Computed properties of Fr2CdI2Cl2 (I4/mmm)

This crystal was modelled from Fr2CdCl4 (I4/mmm; itself a constructed crystal) by replacing 50% of the Cl by I in an ordered pattern.

How was it computed?
We optimised the atoms and lattice with plane-wave r2SCAN in our DFT code, keeping the symmetry. We then ran the hybrid HSE06 (our DFT code) on the result. For comparison we relaxed it with PBEsol (our DFT code).

Computing times, on virtual CPUs of a shared AMD EPYC server
Method | k-points | One run
r2SCAN (our DFT code) | 5×5×5 | 55 s on 1 CPU
PBEsol (our DFT code) | 5×5×5 | 45 s on 1 CPU
LAK (VASP) | 5×5×5 | not given
rMS-RPBEl (VASP) | 5×5×5 | not given
M06-SX (VASP) | 3×3×3 | not given
HSE06 (our DFT code) | 3×3×3 | 46 s on 2 CPUs
One run is the wall time to compute the 7-atom cell from scratch, at fixed geometry with those k-points, plus any analysis of its bands, orbitals and charges, which differs between methods.

Spin-orbit coupling is left out of the properties listed below, though the crystal holds I. The formation energy's elemental references include the I2 molecule.

What does the calculation predict?
Property | Method and value
Band gap (eV) | r2SCAN gives 2.82, HSE06 gives 3.39, PBEsol gives 2.35
Formation energy (eV/atom) | r2SCAN gives −1.694, PBEsol gives −1.481
Volume per atom (Å³) | r2SCAN gives 41.04, PBEsol gives 39.04
Mean static permittivity | r2SCAN gives 9.8, PBEsol gives 9.6
Bulk modulus (GPa) | PBEsol gives 15
Harmonic-mean electron mass (m_e) | r2SCAN gives 0.450, PBEsol gives 0.405

In r2SCAN the gap is nearly direct; the valence edge is mainly I p; the conduction edge is mainly Cd s and I p. rMS-RPBEl in the program VASP disagrees on the volume per atom, giving 46.96 Å³.

What is known of its stability?
At 0 K, r2SCAN finds no imaginary vibration at the zone centre. Its r2SCAN energy of mixing from Fr2CdCl4 and Fr2CdI4 in the I4/mmm structure is −18 meV/atom.

Where are the atoms?
The crystal is tetragonal, I4/mmm (No. 139), with a = 5.558 Å, c = 18.599 Å. Its sites are Cl 4c (0, 1/2, 0); I 4e (0, 0, 0.1555); Cd 2a (0, 0, 0); Fr 4e (0, 0, 0.3727).